Relaxed point defects in Ra6Mg19Al4 (F-43m)

Each is one defect in a periodic cell, named by the atoms that it adds and removes. Nearby atoms may have rearranged, and its site needn't be the most stable one. Unless it was free, the lattice is the bulk crystal's, which may come from another functional.

One interstitial H atom (Al8HMg38Ra12), relaxed in r2SCAN with the lattice free:
59
Lattice="-7.5327 0 7.5327 7.5327 0 7.5327 0 15.0517 0" pbc="T T T"
Mg -1.836 5.678 1.864
Mg -1.88 9.403 1.907
Mg -2.656 2.675 2.684
Al -2.73 12.292 2.758
Ra 0.024 15.042 3.05
Mg 0.103 3.745 3.767
Mg -3.743 7.597 3.77
Mg -0.056 11.288 3.767
Mg -3.743 14.971 3.77
Ra 0.024 7.516 4.452
Al 2.78 4.752 4.78
Al -2.733 10.28 4.78
Al -4.755 12.292 4.782
Mg -4.829 2.675 4.857
Mg -2.658 4.83 4.854
Mg 2.706 10.202 4.854
Mg 1.936 1.867 5.624
Mg -5.605 9.403 5.633
Mg -1.888 13.166 5.624
Mg -1.845 1.824 5.667
Mg -5.649 5.678 5.676
Mg 1.893 13.209 5.667
Ra -7.509 3.076 7.536
Mg 3.793 3.745 7.457
Ra 0.024 4.373 7.536
Mg -7.509 7.516 7.536
Ra -3.061 7.516 7.536
Ra 3.109 7.516 7.536
Ra 0.024 10.66 7.536
Mg -3.745 11.288 7.457
Ra -7.509 11.956 7.536
H -7.509 15.042 7.536
Ra -4.463 15.042 7.536
Mg 0.024 15.042 7.536
Ra 4.51 15.042 7.536
Mg -3.745 3.745 7.616
Mg 3.793 11.288 7.616
Mg 1.893 1.824 9.405
Mg -1.888 1.867 9.449
Mg -5.605 5.629 9.44
Mg -5.649 9.355 9.397
Mg -1.845 13.209 9.405
Mg 1.936 13.166 9.449
Mg 2.706 4.83 10.219
Mg -2.658 10.202 10.219
Mg -4.829 12.358 10.216
Al -4.755 2.74 10.29
Al -2.733 4.752 10.293
Al 2.78 10.28 10.293
Ra 0.024 7.516 10.621
Mg -3.743 0.061 11.303
Mg -0.056 3.745 11.306
Mg -3.743 7.435 11.303
Mg 0.103 11.288 11.306
Ra 0.024 15.042 12.023
Al -2.73 2.74 12.315
Mg -2.656 12.358 12.389
Mg -1.88 5.629 13.166
Mg -1.836 9.355 13.209
